Relaxed structures from a DFT study of Li on Zn's site next to Sn on Ga's site in InGaZnO4 (P2/m)

They can include metastable forms and reference structures, such as a clean host or a free molecule. Learned potentials proposed many of the starting structures, and made any amorphous part.

A periodic cell (Ga23In24LiO96SnZn23, charge +2, net moment 2 μB), relaxed in HSE06:
168
Lattice="-9.4983 3.2922 -8.6329 -2.0037 -9.8765 8.6329 -7.7547 6.5843 8.6329" pbc="T T T"
O -11.44 4.934 -5.436
O -8.596 3.275 -5.32
In -7.619 1.652 -4.278
In -10.483 3.311 -4.287
In -10.486 -0.002 -4.152
O -6.636 -0.004 -3.314
O -12.392 3.277 -3.324
O -9.544 1.67 -3.162
O -9.529 -1.667 -3.145
Zn -12.443 -0.004 -1.271
Zn -6.691 0.003 -1.32
Ga -3.804 1.641 -1.275
Zn -12.418 3.27 -1.334
Zn -6.684 3.291 -1.322
Zn -12.432 6.586 -1.329
Ga -15.261 8.324 -1.273
Ga -9.546 -1.646 -1.19
Ga -9.545 1.653 -1.204
Ga -9.547 4.944 -1.231
O -10.457 0.003 -1.062
O -10.467 -3.292 -1.041
O -4.707 -0.004 -1.048
O -10.459 3.299 -1.035
O -7.698 -1.645 -0.911
O -7.7 1.647 -0.926
O -13.466 1.651 -0.918
O -13.431 4.919 -0.935
O -15.315 4.974 0.841
O -9.534 -4.934 0.932
O -9.542 -1.645 0.927
O -9.545 1.645 0.92
O -9.541 4.944 0.92
O -15.335 8.168 0.856
O -12.536 -3.279 1.036
O -3.896 -1.657 0.994
O -12.537 -0.001 1.034
O -6.801 0.003 1.047
O -3.793 1.637 0.955
O -12.545 6.586 1.022
O -6.79 -3.304 1.055
O -0.989 0.056 1.059
O -12.549 3.293 1.053
O -6.791 3.292 1.052
Sn -1.946 -1.679 1.182
Ga -13.455 -1.641 1.247
Ga -7.694 -1.648 1.249
Ga -13.456 1.646 1.233
Ga -7.701 1.651 1.241
Ga -13.446 4.941 1.214
Zn -10.507 -6.575 1.338
Ga -7.699 -4.939 1.253
Zn -10.561 -3.29 1.339
Zn -4.84 -3.347 1.339
Zn -10.559 0.003 1.341
Zn -4.854 0.039 1.345
Zn -10.562 3.299 1.307
Zn -16.287 6.552 1.447
O -7.706 -4.939 3.194
O -13.45 -1.652 3.189
O -1.92 -1.69 3.208
O -7.701 -1.649 3.193
O -13.459 1.638 3.176
O -7.699 1.635 3.186
O -13.49 4.948 3.155
O -7.697 4.948 3.176
O -13.485 8.232 3.158
O -10.607 -3.293 3.319
O -4.835 -3.324 3.322
O -10.597 0.009 3.319
O -4.856 0 3.336
O -16.376 3.311 3.301
O -10.605 3.291 3.294
O -4.863 3.287 3.323
O -10.606 6.582 3.292
O -16.386 6.584 3.367
In -6.755 -6.585 4.29
In -9.625 -4.935 4.325
In -12.501 -3.287 4.329
In -6.76 -3.299 4.314
In -15.377 -1.652 4.305
In -3.901 -1.655 4.342
In -9.632 -1.644 4.318
In -12.507 -0.004 4.296
In -6.762 -0.005 4.311
In -15.38 1.642 4.294
In -3.872 1.647 4.314
In -9.618 1.664 4.311
In -12.516 3.293 4.251
In -6.773 3.291 4.288
In -15.378 4.93 4.345
In -9.617 4.927 4.296
In -12.511 6.591 4.271
In -3.903 -4.945 4.414
O -8.643 -6.58 5.321
O -2.915 -6.611 5.345
O -14.407 -3.293 5.323
O -8.655 -3.284 5.323
O -14.405 -0.002 5.309
O -8.656 0.007 5.327
O -14.395 3.281 5.305
O -8.641 3.298 5.325
O -5.808 -8.231 5.411
O -2.919 -3.276 5.364
O -5.814 -1.657 5.445
O -11.559 -1.631 5.449
O -17.296 1.626 5.446
O -11.577 1.657 5.421
O -11.566 4.935 5.396
O -11.548 -4.932 5.452
O -5.827 -4.949 5.454
O -5.816 1.652 5.463
Li -8.742 3.361 7.214
Zn -8.699 6.607 7.247
Zn -2.952 -6.593 7.337
Zn -8.695 -3.302 7.306
Zn -8.664 -0.055 7.297
Zn -14.449 0.018 7.286
Ga -11.646 1.663 7.334
Zn -14.469 3.298 7.292
Ga -11.595 4.946 7.291
Ga -5.815 -4.956 7.404
Ga -5.802 -1.685 7.389
Ga -11.559 -1.641 7.386
Ga -5.753 1.551 7.37
Ga -17.304 1.666 7.395
O -9.736 1.677 7.413
O -6.682 3.295 7.478
O -6.713 -6.604 7.6
O -12.463 -3.284 7.591
O -6.72 -3.309 7.602
O -18.231 0.027 7.6
O -12.481 0.014 7.612
O -6.711 -0.039 7.597
O -12.487 3.312 7.597
O -3.976 -8.245 7.717
O -9.707 -4.941 7.709
O -3.972 -4.944 7.699
O -15.449 -1.628 7.711
O -9.716 -1.649 7.71
O -15.465 1.65 7.702
O -9.76 4.959 7.731
O -11.413 1.664 9.475
O -5.797 -4.947 9.568
O -11.548 -1.632 9.556
O -5.803 -1.646 9.572
O -8.812 0.04 9.604
O -8.744 3.148 9.612
O -8.794 -3.284 9.678
O -14.546 0.003 9.682
Ga -3.964 -8.186 9.888
Ga -9.701 -4.936 9.86
Zn -12.562 -3.289 9.939
Ga -15.456 -1.65 9.851
Ga -9.708 -1.648 9.861
Zn -12.555 0.014 9.932
Zn -6.82 -6.589 9.959
Zn -6.817 -3.3 9.951
Zn -6.812 -0.003 9.953
Ga -9.678 1.593 10.119
O -9.693 -1.609 11.806
O -6.861 -3.302 11.944
O -12.592 0.035 11.92
O -9.696 1.653 11.952
In -8.762 -3.289 12.915
In -11.637 -1.64 12.91
In -8.746 -0.023 13.033
O -10.658 -3.287 13.924
O -7.821 -4.944 14.087

A periodic cell (Ga23In24LiO96SnZn23, charge +1, net moment 1 μB), relaxed in HSE06:
168
Lattice="-9.4983 3.2922 -8.6329 -2.0037 -9.8765 8.6329 -7.7547 6.5843 8.6329" pbc="T T T"
O -11.444 4.938 -5.433
O -8.598 3.275 -5.318
In -10.501 -0.024 -4.258
In -7.622 1.65 -4.268
In -10.486 3.31 -4.273
O -6.63 -0.004 -3.305
O -12.4 3.288 -3.312
O -9.551 -1.667 -3.181
O -9.559 1.647 -3.181
Zn -12.442 -0.008 -1.313
Zn -6.695 0.001 -1.313
Ga -3.803 1.642 -1.267
Zn -12.42 3.269 -1.32
Zn -6.687 3.292 -1.316
Zn -12.43 6.587 -1.328
Ga -15.258 8.327 -1.267
Ga -9.555 -1.644 -1.229
Ga -9.552 1.644 -1.225
Ga -9.547 4.941 -1.232
O -10.464 -0.001 -1.06
O -10.473 -3.285 -1.034
O -4.711 0 -1.036
O -10.456 3.293 -1.05
O -7.711 -1.646 -0.932
O -13.462 1.642 -0.933
O -7.708 1.648 -0.937
O -13.43 4.923 -0.931
O -15.306 4.976 0.849
O -9.539 -4.927 0.939
O -9.548 -1.636 0.93
O -9.549 1.645 0.918
O -9.543 4.933 0.924
O -15.327 8.183 0.854
O -6.814 -3.293 1.042
O -3.903 -1.644 1.004
O -12.535 0.003 1.042
O -6.81 0.005 1.044
O -0.986 0.08 1.049
O -3.79 1.643 0.951
O -12.544 3.289 1.047
O -6.792 3.286 1.049
O -12.544 6.585 1.033
O -12.536 -3.268 1.05
Sn -1.95 -1.654 1.186
Ga -13.453 -1.633 1.248
Ga -13.449 1.641 1.246
Ga -13.443 4.939 1.227
Zn -10.506 -6.567 1.34
Ga -7.707 -4.937 1.253
Zn -10.561 -3.282 1.329
Ga -7.711 -1.643 1.256
Ga -7.712 1.65 1.253
Zn -10.56 3.292 1.329
Zn -4.867 -3.329 1.351
Zn -10.562 0.006 1.351
Zn -4.861 0.046 1.351
Zn -16.276 6.561 1.444
O -7.704 -4.938 3.196
O -13.45 -1.641 3.195
O -7.703 -1.648 3.197
O -1.937 -1.646 3.214
O -13.455 1.641 3.188
O -7.704 1.639 3.194
O -13.48 4.938 3.165
O -7.696 4.947 3.18
O -13.487 8.231 3.166
O -10.604 -3.29 3.317
O -4.864 -3.285 3.335
O -10.597 0.014 3.331
O -4.864 0.011 3.341
O -16.338 3.308 3.299
O -10.602 3.287 3.311
O -4.866 3.292 3.324
O -10.603 6.573 3.301
O -16.353 6.585 3.365
In -6.756 -6.585 4.307
In -9.626 -4.934 4.318
In -3.877 -4.943 4.296
In -12.5 -3.282 4.323
In -6.761 -3.297 4.335
In -15.375 -1.646 4.307
In -9.631 -1.641 4.327
In -12.5 0.004 4.324
In -6.769 -0.002 4.324
In -15.38 1.646 4.31
In -3.876 1.653 4.32
In -12.508 3.285 4.288
In -6.777 3.294 4.299
In -9.614 4.922 4.314
In -12.51 6.588 4.273
In -3.906 -1.646 4.357
In -9.621 1.663 4.364
In -15.374 4.928 4.36
O -8.647 -6.578 5.326
O -2.901 -6.586 5.302
O -14.406 -3.29 5.322
O -8.658 -3.291 5.327
O -2.909 -3.292 5.324
O -14.408 0.001 5.317
O -8.651 -0.001 5.335
O -14.392 3.283 5.323
O -8.634 3.305 5.343
O -5.813 -8.24 5.424
O -11.547 -4.93 5.449
O -5.803 -4.949 5.44
O -11.559 -1.641 5.45
O -17.311 1.655 5.424
O -11.563 1.656 5.446
O -11.566 4.941 5.405
O -5.818 -1.645 5.456
O -5.814 1.659 5.469
Zn -2.948 -6.578 7.288
Zn -8.697 -3.291 7.313
Zn -14.427 0.025 7.301
Zn -8.715 0.024 7.317
Zn -14.447 3.293 7.314
Li -8.806 3.257 7.251
Ga -11.599 4.943 7.302
Zn -8.7 6.605 7.262
Ga -5.803 -4.952 7.382
Ga -5.808 -1.675 7.401
Ga -11.555 -1.639 7.395
Ga -5.756 1.551 7.378
Ga -17.307 1.678 7.365
Ga -11.545 1.655 7.387
O -6.678 3.296 7.49
O -6.712 -6.596 7.595
O -12.463 -3.29 7.592
O -6.716 -3.312 7.594
O -18.224 0.037 7.59
O -12.465 0.01 7.602
O -6.719 -0.031 7.604
O -12.465 3.304 7.595
O -3.97 -8.224 7.705
O -9.71 -4.941 7.709
O -3.966 -4.941 7.705
O -15.443 -1.629 7.708
O -9.714 -1.647 7.708
O -15.473 1.65 7.695
O -9.768 4.968 7.736
O -9.733 1.64 7.751
O -5.794 -4.944 9.573
O -5.791 -1.653 9.565
O -11.549 -1.646 9.56
O -11.564 1.658 9.597
O -8.789 -3.299 9.673
O -14.562 0.002 9.678
O -8.779 -0.029 9.69
O -8.706 3.228 9.676
Ga -9.706 1.601 9.818
Ga -3.961 -8.17 9.89
Ga -9.702 -4.941 9.867
Zn -12.56 -3.294 9.948
Ga -9.705 -1.661 9.863
Ga -15.456 -1.65 9.858
Zn -12.573 -0.002 9.944
Zn -6.81 -0.008 9.947
Zn -6.819 -6.582 9.961
Zn -6.815 -3.301 9.955
O -9.711 -1.651 11.813
O -9.698 1.661 11.803
O -6.86 -3.297 11.947
O -12.619 -0.004 11.934
In -8.761 -3.286 12.929
In -11.638 -1.647 12.927
In -8.76 0.002 12.911
O -10.66 -3.291 13.94
O -7.817 -4.94 14.091

A periodic cell (Ga23In24LiO96SnZn23), relaxed in HSE06:
168
Lattice="-9.4983 3.2922 -8.6329 -2.0037 -9.8765 8.6329 -7.7547 6.5843 8.6329" pbc="T T T"
O -11.451 4.944 -5.43
O -8.611 3.3 -5.303
In -10.487 -0.027 -4.311
In -7.623 1.642 -4.325
In -10.491 3.313 -4.261
O -6.643 -0.006 -3.322
O -12.402 3.294 -3.303
O -9.546 -1.66 -3.194
O -9.557 1.637 -3.196
Zn -12.44 -0.002 -1.325
Zn -6.7 -0.001 -1.334
Ga -3.8 1.642 -1.255
Zn -12.445 3.295 -1.308
Zn -6.691 3.288 -1.321
Zn -12.448 6.59 -1.317
Ga -9.553 -1.65 -1.247
Ga -9.553 1.642 -1.244
Ga -9.551 4.944 -1.228
Ga -15.316 8.21 -1.249
O -10.462 -0.005 -1.054
O -10.46 3.292 -1.061
O -10.465 -3.294 -1.041
O -4.715 -0.002 -1.041
O -7.712 -1.648 -0.928
O -13.462 1.643 -0.941
O -7.712 1.643 -0.941
O -13.461 4.941 -0.924
O -9.537 -4.917 0.935
O -9.549 -1.637 0.932
O -9.547 1.646 0.917
O -3.793 1.645 0.944
O -9.541 4.933 0.921
O -12.537 -3.266 1.05
O -6.813 -3.292 1.046
O -3.909 -1.646 0.988
O -12.536 0.006 1.041
O -6.812 0.005 1.043
O -12.534 3.284 1.033
O -6.792 3.285 1.033
O -15.275 4.907 0.953
O -12.538 6.585 1.048
O -15.288 8.247 0.966
O -0.988 0.083 1.063
Sn -1.953 -1.652 1.189
Ga -13.454 -1.628 1.248
Ga -13.449 1.645 1.243
Ga -13.439 4.933 1.236
Zn -10.502 -6.56 1.348
Ga -7.703 -4.938 1.251
Zn -10.559 -3.279 1.331
Ga -7.711 -1.642 1.251
Zn -10.561 0.007 1.34
Zn -4.864 0.043 1.348
Ga -7.712 1.651 1.256
Zn -10.559 3.289 1.326
Zn -16.264 6.563 1.276
Zn -4.866 -3.331 1.352
O -7.703 -4.938 3.198
O -13.454 -1.639 3.194
O -7.702 -1.646 3.196
O -1.952 -1.63 3.219
O -13.457 1.643 3.186
O -7.701 1.642 3.192
O -13.443 4.934 3.184
O -7.693 4.94 3.18
O -13.445 8.235 3.19
O -10.606 -3.288 3.319
O -4.861 -3.287 3.336
O -10.601 0.013 3.324
O -4.855 0 3.332
O -16.352 3.283 3.314
O -10.614 3.286 3.303
O -4.867 3.293 3.322
O -16.352 6.585 3.301
O -10.595 6.57 3.308
In -6.752 -6.586 4.322
In -9.627 -4.933 4.329
In -3.872 -4.944 4.304
In -12.505 -3.28 4.326
In -6.76 -3.293 4.332
In -15.385 -1.645 4.317
In -9.631 -1.638 4.324
In -12.503 0.005 4.322
In -6.762 0.006 4.327
In -15.381 1.644 4.323
In -3.886 1.653 4.329
In -12.506 3.285 4.299
In -15.375 4.936 4.299
In -9.613 4.916 4.314
In -12.502 6.586 4.291
In -3.903 -1.644 4.366
In -9.622 1.664 4.352
In -6.772 3.292 4.354
O -8.654 -6.589 5.321
O -2.903 -6.592 5.316
O -14.405 -3.286 5.326
O -8.657 -3.289 5.327
O -2.893 -3.293 5.314
O -14.405 0 5.323
O -8.655 -0.003 5.33
O -14.399 3.294 5.316
O -8.659 3.299 5.324
O -5.8 -8.241 5.439
O -5.803 -4.943 5.444
O -11.559 -1.64 5.447
O -17.314 1.642 5.438
O -5.803 1.643 5.448
O -11.564 1.651 5.445
O -11.558 4.94 5.418
O -11.552 -4.921 5.455
O -5.82 -1.644 5.456
Li -8.672 3.244 7.248
Zn -2.945 -6.581 7.3
Zn -8.696 -3.287 7.317
Zn -14.447 0.001 7.311
Zn -8.703 0.031 7.318
Zn -14.45 3.29 7.303
Ga -11.59 4.937 7.315
Zn -8.684 6.595 7.268
Ga -5.805 -4.941 7.387
Ga -11.556 -1.638 7.394
Ga -5.813 -1.641 7.405
Ga -17.31 1.643 7.38
Ga -11.539 1.651 7.387
Ga -5.816 1.665 7.394
O -6.711 -6.591 7.59
O -12.468 -3.286 7.595
O -6.715 -3.297 7.591
O -18.218 -0.003 7.601
O -12.469 0.007 7.598
O -6.717 0.006 7.598
O -12.467 3.298 7.591
O -6.695 3.294 7.628
O -3.964 -8.229 7.715
O -9.71 -4.94 7.701
O -3.963 -4.937 7.702
O -15.472 -1.64 7.716
O -9.715 -1.643 7.705
O -15.47 1.647 7.698
O -9.759 4.969 7.744
O -9.729 1.64 7.756
O -5.795 -4.944 9.565
O -5.79 -1.656 9.555
O -11.547 -1.648 9.567
O -11.57 1.653 9.598
O -8.79 -3.301 9.67
O -14.548 0.007 9.679
O -8.782 -0.035 9.697
O -8.749 3.221 9.742
Ga -9.712 1.595 9.821
Ga -3.961 -8.171 9.895
Ga -9.7 -4.944 9.876
Ga -9.704 -1.663 9.872
Ga -15.45 -1.643 9.871
Zn -6.823 -6.58 9.969
Zn -12.562 -3.295 9.954
Zn -6.814 -3.297 9.954
Zn -12.57 -0.005 9.954
Zn -6.81 -0.013 9.957
O -9.709 -1.66 11.821
O -9.711 1.635 11.814
O -6.853 -3.29 11.941
O -12.614 -0.006 11.945
In -8.754 -3.297 12.938
In -11.633 -1.652 12.936
In -8.761 -0.007 12.931
O -10.658 -3.295 13.945
O -7.806 -4.929 14.074

A periodic cell (Ga23In24LiO96SnZn23, charge +2, net moment 2 μB), relaxed in DD-r2SCAN (24.7% exact exchange):
168
Lattice="-9.4467 3.2725 -8.5453 -1.9887 -9.8174 8.5453 -7.7065 6.545 8.5453" pbc="T T T"
O -11.374 4.904 -5.383
O -8.547 3.255 -5.267
In -7.577 1.644 -4.226
In -10.424 3.292 -4.241
In -10.428 -0.002 -4.098
O -6.597 -0.004 -3.271
O -12.323 3.259 -3.286
O -9.475 -1.659 -3.105
O -9.491 1.664 -3.122
Zn -6.65 0.003 -1.293
Ga -3.783 1.631 -1.253
Zn -12.346 3.251 -1.311
Zn -6.644 3.273 -1.298
Zn -12.359 6.548 -1.308
Ga -15.174 8.279 -1.256
Ga -9.493 -1.636 -1.169
Zn -12.37 -0.003 -1.246
Ga -9.492 1.646 -1.183
Ga -9.494 4.917 -1.212
O -10.407 -3.272 -1.025
O -10.396 0.004 -1.048
O -4.679 -0.003 -1.03
O -10.4 3.281 -1.019
O -7.655 -1.636 -0.902
O -13.39 1.642 -0.909
O -7.657 1.639 -0.916
O -13.355 4.891 -0.928
O -15.227 4.949 0.829
O -15.248 8.114 0.843
O -9.478 -4.904 0.925
O -9.485 -1.634 0.921
O -9.488 1.636 0.913
O -3.768 1.626 0.946
O -9.484 4.917 0.913
O -12.463 -3.258 1.023
O -6.75 -3.284 1.041
O -3.868 -1.65 0.983
O -12.465 0 1.021
O -6.761 0.003 1.032
O -0.981 0.055 1.047
O -12.478 3.275 1.04
O -6.751 3.274 1.038
O -12.475 6.547 1.01
Ga -7.652 -4.91 1.235
Sn -1.928 -1.672 1.169
Ga -13.375 -1.631 1.23
Ga -7.647 -1.638 1.232
Ga -13.376 1.637 1.216
Ga -7.655 1.642 1.222
Ga -13.369 4.913 1.198
Zn -10.445 -6.538 1.319
Zn -10.501 -3.271 1.319
Zn -4.812 -3.329 1.317
Zn -10.499 0.004 1.32
Zn -4.826 0.036 1.321
Zn -10.504 3.282 1.286
Zn -16.192 6.512 1.438
O -13.38 1.628 3.142
O -7.653 1.625 3.149
O -13.415 4.919 3.122
O -7.651 4.921 3.139
O -13.41 8.183 3.125
O -7.66 -4.909 3.159
O -1.904 -1.683 3.179
O -13.37 -1.641 3.155
O -7.655 -1.638 3.158
O -10.544 -3.272 3.283
O -4.804 -3.305 3.285
O -10.535 0.009 3.283
O -4.826 -0.002 3.297
O -16.281 3.294 3.266
O -10.544 3.273 3.256
O -4.832 3.267 3.284
O -16.293 6.546 3.341
O -10.545 6.544 3.256
In -6.715 -6.546 4.247
In -15.289 1.633 4.25
In -12.442 3.274 4.208
In -6.733 3.273 4.239
In -12.438 6.552 4.228
In -9.568 -4.905 4.282
In -12.427 -3.266 4.286
In -6.719 -3.279 4.269
In -15.287 -1.641 4.261
In -9.574 -1.633 4.275
In -3.877 -1.645 4.298
In -12.433 -0.002 4.254
In -6.722 -0.004 4.268
In -3.849 1.637 4.27
In -9.561 1.656 4.264
In -15.288 4.9 4.309
In -9.561 4.898 4.253
In -3.879 -4.915 4.376
O -2.897 -6.573 5.297
O -8.59 -6.538 5.274
O -14.322 -3.273 5.272
O -8.602 -3.263 5.273
O -2.903 -3.255 5.317
O -14.32 -0.002 5.259
O -8.604 0.009 5.278
O -14.31 3.26 5.257
O -8.589 3.28 5.272
O -11.5 4.906 5.344
O -5.773 -8.181 5.36
O -11.479 -4.9 5.401
O -5.795 -4.919 5.403
O -11.491 -1.62 5.397
O -5.779 -1.648 5.392
O -17.193 1.615 5.395
O -11.507 1.649 5.371
O -5.782 1.644 5.409
Li -8.688 3.345 7.143
Zn -8.641 -3.282 7.24
Zn -8.606 -0.06 7.232
Zn -14.36 0.017 7.22
Zn -14.381 3.278 7.228
Ga -11.527 4.916 7.225
Zn -8.644 6.569 7.179
Zn -2.93 -6.553 7.273
Ga -5.781 -4.927 7.336
Ga -5.767 -1.677 7.32
Ga -11.493 -1.63 7.318
Ga -5.717 1.537 7.298
Ga -17.203 1.657 7.327
Ga -11.578 1.654 7.267
O -9.673 1.668 7.335
O -6.646 3.275 7.399
O -6.671 -6.565 7.529
O -12.39 -3.263 7.519
O -6.679 -3.29 7.53
O -18.123 0.029 7.527
O -12.406 0.014 7.539
O -6.667 -0.042 7.523
O -12.413 3.293 7.526
O -3.95 -8.196 7.64
O -9.65 -4.911 7.631
O -3.948 -4.914 7.619
O -15.359 -1.618 7.631
O -9.66 -1.64 7.631
O -15.374 1.639 7.626
O -9.7 4.93 7.647
O -11.336 1.655 9.373
O -5.758 -4.917 9.473
O -11.476 -1.62 9.463
O -5.765 -1.635 9.477
O -8.757 0.042 9.499
O -8.685 3.126 9.51
O -8.74 -3.262 9.576
O -14.459 0.001 9.582
Ga -15.364 -1.64 9.747
Ga -3.934 -8.138 9.781
Zn -6.777 -6.551 9.849
Ga -9.64 -4.904 9.755
Zn -12.489 -3.267 9.83
Zn -6.776 -3.281 9.843
Ga -9.646 -1.636 9.756
Zn -12.48 0.018 9.824
Zn -6.769 -0.001 9.845
Ga -9.614 1.583 10.016
O -9.629 -1.596 11.683
O -6.816 -3.28 11.818
O -12.514 0.038 11.796
O -9.635 1.646 11.834
In -8.705 -3.268 12.783
In -11.565 -1.63 12.777
In -8.69 -0.022 12.905
O -10.59 -3.265 13.784
O -7.772 -4.915 13.946

A periodic cell (Ga23In24LiO96SnZn23, charge +1, net moment 1 μB), relaxed in DD-r2SCAN (24.7% exact exchange):
168
Lattice="-9.4467 3.2725 -8.5453 -1.9887 -9.8174 8.5453 -7.7065 6.545 8.5453" pbc="T T T"
O -11.378 4.908 -5.38
O -8.55 3.254 -5.264
In -10.442 -0.024 -4.204
In -7.58 1.642 -4.214
In -10.428 3.291 -4.226
O -6.59 -0.003 -3.262
O -12.331 3.27 -3.273
O -9.499 -1.659 -3.141
O -9.506 1.64 -3.139
Zn -12.37 -0.007 -1.288
Zn -6.654 0.002 -1.286
Zn -12.348 3.251 -1.297
Zn -6.647 3.275 -1.291
Zn -12.357 6.549 -1.307
Ga -9.503 -1.634 -1.206
Ga -9.499 1.636 -1.202
Ga -3.783 1.633 -1.245
Ga -9.495 4.914 -1.213
Ga -15.171 8.281 -1.25
O -10.413 -3.265 -1.016
O -10.405 0 -1.044
O -4.683 0 -1.018
O -10.397 3.277 -1.033
O -7.668 -1.637 -0.923
O -13.387 1.633 -0.923
O -7.665 1.639 -0.926
O -13.354 4.895 -0.924
O -15.218 4.95 0.836
O -15.239 8.129 0.842
O -9.482 -4.898 0.932
O -9.491 -1.625 0.922
O -9.492 1.637 0.91
O -3.765 1.633 0.942
O -9.486 4.906 0.917
O -6.774 -3.273 1.028
O -12.463 -3.248 1.037
O -3.875 -1.635 0.992
O -12.462 0.004 1.027
O -6.771 0.005 1.029
O -0.978 0.079 1.036
O -12.474 3.271 1.034
O -6.753 3.268 1.035
O -12.474 6.547 1.021
Ga -7.659 -4.908 1.235
Ga -13.373 -1.622 1.23
Ga -7.664 -1.634 1.238
Sn -1.932 -1.646 1.174
Ga -13.37 1.632 1.228
Ga -7.665 1.641 1.234
Ga -13.366 4.91 1.21
Zn -10.444 -6.53 1.32
Zn -10.501 -3.263 1.308
Zn -4.839 -3.308 1.327
Zn -10.502 0.007 1.33
Zn -4.832 0.044 1.327
Zn -10.501 3.274 1.308
Zn -16.179 6.52 1.437
O -13.404 4.91 3.132
O -7.65 4.919 3.145
O -13.411 8.182 3.133
O -7.657 -4.908 3.161
O -13.37 -1.63 3.16
O -7.657 -1.638 3.162
O -1.922 -1.638 3.186
O -13.376 1.632 3.153
O -7.658 1.628 3.158
O -10.541 -3.269 3.28
O -4.833 -3.265 3.296
O -10.534 0.016 3.295
O -4.833 0.01 3.302
O -16.241 3.292 3.265
O -10.541 3.268 3.274
O -4.835 3.272 3.285
O -16.257 6.547 3.342
O -10.542 6.534 3.265
In -12.434 3.266 4.243
In -12.437 6.549 4.231
In -6.715 -6.546 4.265
In -9.568 -4.903 4.274
In -3.853 -4.913 4.252
In -12.426 -3.262 4.279
In -6.72 -3.277 4.291
In -15.285 -1.635 4.263
In -9.574 -1.63 4.283
In -3.882 -1.635 4.315
In -12.426 0.005 4.281
In -6.727 -0.001 4.279
In -15.289 1.637 4.267
In -3.852 1.643 4.276
In -9.564 1.654 4.322
In -6.736 3.275 4.251
In -15.283 4.898 4.326
In -9.558 4.893 4.272
O -8.594 -6.536 5.279
O -2.882 -6.546 5.252
O -14.321 -3.269 5.271
O -8.606 -3.27 5.277
O -2.894 -3.273 5.277
O -14.323 0 5.268
O -8.598 -0.002 5.284
O -14.305 3.262 5.276
O -8.581 3.286 5.29
O -5.777 -8.19 5.374
O -11.479 -4.899 5.398
O -5.768 -4.919 5.388
O -11.491 -1.63 5.398
O -5.783 -1.635 5.404
O -17.209 1.646 5.374
O -11.496 1.647 5.395
O -5.78 1.65 5.415
O -11.499 4.912 5.354
Zn -2.927 -6.538 7.223
Zn -8.642 -3.27 7.248
Zn -14.339 0.025 7.236
Zn -8.658 0.024 7.25
Li -8.754 3.239 7.181
Ga -11.531 4.912 7.237
Zn -8.645 6.567 7.195
Ga -5.769 -4.922 7.314
Ga -5.774 -1.666 7.332
Ga -11.487 -1.628 7.326
Ga -5.721 1.538 7.307
Ga -11.476 1.646 7.319
Ga -17.206 1.67 7.299
Zn -14.359 3.272 7.251
O -6.645 3.277 7.41
O -6.669 -6.556 7.524
O -12.389 -3.268 7.52
O -6.675 -3.292 7.521
O -18.116 0.038 7.517
O -12.389 0.012 7.531
O -6.678 -0.033 7.529
O -12.39 3.284 7.526
O -3.944 -8.174 7.628
O -9.652 -4.91 7.631
O -3.942 -4.911 7.628
O -15.352 -1.619 7.628
O -9.656 -1.635 7.63
O -15.383 1.639 7.618
O -9.673 1.63 7.669
O -9.708 4.938 7.653
O -5.755 -4.914 9.477
O -11.477 -1.635 9.466
O -5.753 -1.642 9.47
O -11.487 1.649 9.502
O -8.735 -3.278 9.572
O -14.475 0.001 9.578
O -8.722 -0.027 9.59
O -8.644 3.207 9.576
Ga -9.641 1.593 9.718
Ga -3.93 -8.122 9.783
Ga -9.641 -4.909 9.762
Zn -12.486 -3.273 9.84
Zn -6.774 -3.28 9.847
Ga -15.364 -1.64 9.754
Ga -9.643 -1.65 9.758
Zn -12.497 -0.001 9.836
Zn -6.767 -0.005 9.841
Zn -6.776 -6.542 9.85
O -9.649 -1.64 11.691
O -9.634 1.654 11.683
O -6.815 -3.276 11.822
O -12.542 -0.004 11.81
In -8.705 -3.266 12.798
In -11.565 -1.637 12.795
In -8.704 0.003 12.781
O -10.593 -3.269 13.801
O -7.767 -4.911 13.95
